Relaxed crystal structures

Li3MgPd4Bi2 (R3m), relaxed in r2SCAN:
{"group": "R3m", "cell": {"a": 4.559, "c": 28.662}, "sites": [["Bi", "3a", 0, 0, 0], ["Li", "3a", 0, 0, 0.1009], ["Pd", "3a", 0, 0, 0.1978], ["Pd", "3a", 0, 0, 0.2947], ["Li", "3a", 0, 0, 0.3912], ["Bi", "3a", 0, 0, 0.4932], ["Li", "3a", 0, 0, 0.604], ["Pd", "3a", 0, 0, 0.699], ["Pd", "3a", 0, 0, 0.7967], ["Mg", "3a", 0, 0, 0.8947]]}

Li8Pd9Pb3 (R-3m), relaxed in r2SCAN:
{"group": "R-3m", "cell": {"a": 8.944, "c": 13.8}, "sites": [["Pd", "3a", 0, 0, 0], ["Pb", "9e", 0.5, 0, 0], ["Li", "6c", 0, 0, 0.1921], ["Li", "18h", 0.5041, 0.4959, 0.2093], ["Pd", "6c", 0, 0, 0.4006], ["Pd", "18h", 0.5008, 0.4992, 0.4004]]}

Li5Pd6Pb3 (Cm), relaxed in r2SCAN:
{"group": "Cm", "cell": {"a": 7.702, "b": 13.391, "c": 5.305, "beta": 117.96}, "sites": [["Pb", "2a", 0, 0, 0], ["Pb", "4b", 0.0025, 0.3318, -0.0473], ["Pd", "2a", 0.3992, 0, 0.137], ["Pd", "4b", 0.3997, 0.3258, 0.1822], ["Pd", "2a", 0.5946, 0, 0.7324], ["Pd", "4b", 0.6024, 0.3413, 0.7657], ["Li", "4b", 0.2054, 0.3275, 0.5731], ["Li", "2a", 0.8127, 0, 0.3737], ["Li", "4b", 0.7877, 0.3515, 0.36]]}

Na8Pd9Pb3 (R-3m), relaxed in PBE:
{"group": "R-3m", "cell": {"a": 9.376, "c": 16.837}, "sites": [["Pd", "3a", 0, 0, 0], ["Pb", "9e", 0.5, 0, 0], ["Na", "6c", 0, 0, 0.1966], ["Na", "18h", 0.5025, 0.4975, 0.2064], ["Pd", "6c", 0, 0, 0.3681], ["Pd", "18h", 0.5023, 0.4977, 0.3722]]}

Na5Pd6Pb3 (Cm), relaxed in r2SCAN:
{"group": "Cm", "cell": {"a": 8.303, "b": 14.009, "c": 5.499, "beta": 111.48}, "sites": [["Pb", "2a", 0, 0, 0], ["Pb", "4b", 0.0443, 0.3371, 0.2577], ["Pd", "2a", 0.3609, 0, 0.1615], ["Pd", "4b", 0.3661, 0.3495, 0.1958], ["Pd", "2a", 0.7731, 0, 0.4487], ["Pd", "4b", 0.6971, 0.3255, 1.1648], ["Na", "4b", 0.388, 0.2871, 0.7101], ["Na", "2a", 0.5932, 0, 0.8178], ["Na", "4b", 0.6826, 0.3977, 0.6352]]}

Na8Pd9Pb3 (Cmm2), relaxed in r2SCAN:
{"group": "Cmm2", "cell": {"a": 9.462, "b": 16.969, "c": 5.159}, "sites": [["Na", "4d", 0.2927, 0, 0], ["Na", "4e", 0, 0.0884, 0.0957], ["Na", "8f", 0.1622, 0.3236, 0.9987], ["Pd", "2a", 0, 0, 0.592], ["Pd", "4c", 0.25, 0.25, 0.4959], ["Pd", "4e", 0, 0.3376, 0.4912], ["Pd", "8f", 0.2421, 0.0841, 0.5038], ["Pb", "2b", 0, 0.5, 0.5061], ["Pb", "4e", 0, 0.1764, 0.5928]]}

Na8Pd9Pb3 (R-3m), relaxed in r2SCAN:
{"group": "R-3m", "cell": {"a": 9.539, "c": 15.291}, "sites": [["Na", "6c", 0, 0, 0.2942], ["Na", "18f", 0.3267, 0, 0], ["Pd", "9d", 0.5, 0, 0.5], ["Pd", "18h", 0.1645, 0.8355, 0.1673], ["Pb", "3b", 0, 0, 0.5], ["Pb", "6c", 0, 0, 0.1056]]}

Li8Pd9Pb3 (R-3m), relaxed in PBE:
{"group": "R-3m", "cell": {"a": 9.527, "c": 13.707}, "sites": [["Li", "6c", 0, 0, 0.2982], ["Li", "18f", 0.3322, 0, 0], ["Pd", "9d", 0.5, 0, 0.5], ["Pd", "18h", 0.1647, 0.8353, 0.1691], ["Pb", "3b", 0, 0, 0.5], ["Pb", "6c", 0, 0, 0.1081]]}

Li8Pd9Pb3 (C2/m), relaxed in PBE:
{"group": "C2/m", "cell": {"a": 16.861, "b": 9.538, "c": 7.345, "beta": 142.75}, "sites": [["Pb", "2a", 0, 0, 0], ["Pb", "4i", 0.3841, 0, 0.1408], ["Pd", "4i", 0.1542, 0, -0.037], ["Pd", "2b", 0, 0.5, 0], ["Pd", "4e", 0.25, 0.25, 0], ["Pd", "8j", 0.0759, 0.2505, -0.0199], ["Li", "4h", 0, 0.2213, 0.5], ["Li", "4i", 0.1169, 0, 0.5526], ["Li", "8j", 0.3234, 0.1632, 0.4901]]}

Na8Pd9Pb3 (C2/m), relaxed in r2SCAN:
{"group": "C2/m", "cell": {"a": 9.636, "b": 16.591, "c": 6.544, "beta": 123.26}, "sites": [["Pb", "2a", 0, 0, 0], ["Pb", "4g", 0, 0.3325, 0], ["Pd", "4g", 0, 0.1663, 0], ["Pd", "2b", 0, 0.5, 0], ["Pd", "4e", 0.25, 0.25, 0], ["Pd", "8j", 0.2378, 0.0835, -0.0351], ["Na", "4h", 0, 0.1761, 0.5], ["Na", "4i", 0.1817, 0, 0.5545], ["Na", "8j", 0.181, 0.354, 0.5775]]}
